Relaxed crystal structures

LiCuIn2Te4 (I-4), relaxed in r2SCAN+rVV10:
{"group": "I-4", "cell": {"a": 6.285, "c": 12.586}, "sites": [["Li", "2a", 0, 0, 0], ["Cu", "2c", 0, 0.5, 0.25], ["In", "2b", 0, 0, 0.5], ["In", "2d", 0, 0.5, 0.75], ["Te", "8g", 0.2273, 0.2593, 0.1291]]}

LiMg2InTe4 (Pmn21), relaxed in r2SCAN+rVV10:
{"group": "Pmn2_1", "cell": {"a": 9.118, "b": 7.835, "c": 7.423}, "sites": [["Mg", "4b", 0.2519, 0.3321, 0], ["Li", "2a", 0, 0.8388, -0.0012], ["In", "2a", 0, 0.1707, 0.5007], ["Te", "4b", 0.2541, 0.3318, 0.3766], ["Te", "2a", 0, 0.8357, 0.3698], ["Te", "2a", 0, 0.1689, 0.878]]}

LiMg2InTe4 (I-4), relaxed in r2SCAN+rVV10:
{"group": "I-4", "cell": {"a": 6.404, "c": 12.854}, "sites": [["Li", "2a", 0, 0, 0], ["Mg", "2c", 0, 0.5, 0.25], ["Mg", "2b", 0, 0, 0.5], ["In", "2d", 0, 0.5, 0.75], ["Te", "8g", 0.2458, 0.2467, 0.122]]}

LiMg2InTe4 (Pc), relaxed in r2SCAN+rVV10:
{"group": "Pn", "cell": {"a": 9.053, "b": 7.869, "c": 7.426, "beta": 89.91}, "sites": [["In", "2a", 0.5, 0.8338, 0], ["Mg", "2a", 0.0007, 0.8391, -0.0029], ["Mg", "2a", 0.2515, 0.3294, -0.0009], ["Li", "2a", 0.7485, 0.3335, 0.0006], ["Te", "2a", 0.4958, 0.8266, 0.3772], ["Te", "2a", 0.0044, 0.8323, 0.3737], ["Te", "2a", 0.2514, 0.3373, 0.3754], ["Te", "2a", 0.7497, 0.3362, 0.3704]]}

LiMg2InTe4 (Cmc21), relaxed in r2SCAN+rVV10:
{"group": "Cmc2_1", "cell": {"a": 9.101, "b": 15.644, "c": 7.427}, "sites": [["In", "4a", 0, 0.3347, 0], ["Li", "4a", 0, 0.833, 0.0009], ["Mg", "8b", 0.2536, 0.084, -0.0019], ["Te", "4a", 0, 0.33, 0.3765], ["Te", "4a", 0, 0.8342, 0.3706], ["Te", "8b", 0.2454, 0.0844, 0.3745]]}

LiMg2InTe4 (I-42m), relaxed in r2SCAN+rVV10:
{"group": "I-42m", "cell": {"a": 6.449, "c": 12.725}, "sites": [["Li", "2a", 0, 0, 0], ["In", "2b", 0, 0, 0.5], ["Mg", "4d", 0, 0.5, 0.25], ["Te", "8i", 0.2467, 0.2467, 0.1243]]}

NaMg2InTe4 (I-42m), relaxed in r2SCAN+rVV10:
{"group": "I-42m", "cell": {"a": 6.724, "c": 12.516}, "sites": [["Na", "2a", 0, 0, 0], ["In", "2b", 0, 0, 0.5], ["Mg", "4d", 0, 0.5, 0.25], ["Te", "8i", 0.2633, 0.2633, 0.132]]}

NaMg3InTe5 (C2221), relaxed in r2SCAN+rVV10:
{"group": "C222_1", "cell": {"a": 31.639, "b": 6.66, "c": 6.625}, "sites": [["Mg", "4a", 0.0471, 0, 0], ["Mg", "4a", 0.2499, 0, 0], ["Mg", "4a", 0.4501, 0, 0], ["Na", "4a", 0.6519, 0, 0], ["In", "4a", 0.8521, 0, 0], ["Te", "4b", 0, 0.7414, 0.25], ["Te", "8c", 0.0967, 0.7597, 0.7453], ["Te", "8c", 0.2024, 0.7656, 0.2664]]}

NaMg2InTe4 (Pmn21), relaxed in r2SCAN+rVV10:
{"group": "Pmn2_1", "cell": {"a": 9.473, "b": 7.94, "c": 7.559}, "sites": [["Mg", "4b", 0.2532, 0.3333, 0.003], ["Na", "2a", 0, 0.8408, 0.0003], ["In", "2a", 0, 0.1785, 0.5043], ["Te", "4b", 0.2391, 0.3389, 0.3723], ["Te", "2a", 0, 0.8389, 0.4023], ["Te", "2a", 0, 0.2009, 0.874]]}

NaMg2InTe4 (Pc), relaxed in r2SCAN+rVV10:
{"group": "Pn", "cell": {"a": 9.216, "b": 8.116, "c": 7.588, "beta": 89.94}, "sites": [["In", "2a", 0.5, 0.8364, 0], ["Mg", "2a", 0.0045, 0.8427, -0.0037], ["Mg", "2a", 0.2529, 0.3216, -0.0007], ["Na", "2a", 0.7479, 0.3405, 0.0024], ["Te", "2a", 0.5098, 0.8371, 0.3686], ["Te", "2a", 0.9913, 0.8446, 0.3645], ["Te", "2a", 0.2529, 0.3109, 0.3674], ["Te", "2a", 0.7516, 0.3437, 0.4006]]}

NaMg3InTe5 (P3m1), relaxed in r2SCAN+rVV10:
{"group": "P3m1", "cell": {"a": 4.432, "c": 18.744}, "sites": [["Na", "1a", 0, 0, 0], ["Te", "1b", "1/3", "2/3", 0.1074], ["Mg", "1c", "2/3", "1/3", 0.1667], ["Te", "1c", "2/3", "1/3", 0.3148], ["Mg", "1a", 0, 0, 0.3689], ["Te", "1a", 0, 0, 0.5176], ["In", "1c", "2/3", "1/3", 0.6012], ["Te", "1b", "1/3", "2/3", 0.6847], ["Mg", "1b", "1/3", "2/3", 0.8333], ["Te", "1c", "2/3", "1/3", 0.8921]]}

NaMg3InTe5 (P21), relaxed in r2SCAN+rVV10:
{"group": "P2_1", "cell": {"a": 9.367, "b": 7.534, "c": 20.003, "beta": 96.91}, "sites": [["Mg", "2a", 0.0112, 0.4971, 0.067], ["Mg", "2a", 0.5239, 0.4968, 0.0673], ["Mg", "2a", 0.0802, 0.0041, 0.3346], ["Mg", "2a", 0.5848, 0.003, 0.3382], ["Mg", "2a", 0.1129, 0.5044, 0.4708], ["Mg", "2a", 0.6206, 0.5055, 0.4678], ["Na", "2a", 0.7833, -0.0018, 0.133], ["Na", "2a", 0.3118, 0.5017, 0.2604], ["In", "2a", 0.2837, -0.0019, 0.1315], ["In", "2a", 0.8184, 0.5059, 0.2753], ["Te", "2a", 0.0286, 0.8662, 0.0641], ["Te", "2a", 0.5034, 0.8657, 0.0638], ["Te", "2a", 0.7863, 0.398, 0.1397], ["Te", "2a", 0.2806, 0.3676, 0.1187], ["Te", "2a", 0.8155, 0.877, 0.2766], ["Te", "2a", 0.3166, 0.9025, 0.2683], ["Te", "2a", 0.0778, 0.3752, 0.3389], ["Te", "2a", 0.5886, 0.3747, 0.3368], ["Te", "2a", 0.1194, 0.8773, 0.4665], ["Te", "2a", 0.6155, 0.8785, 0.4712]]}
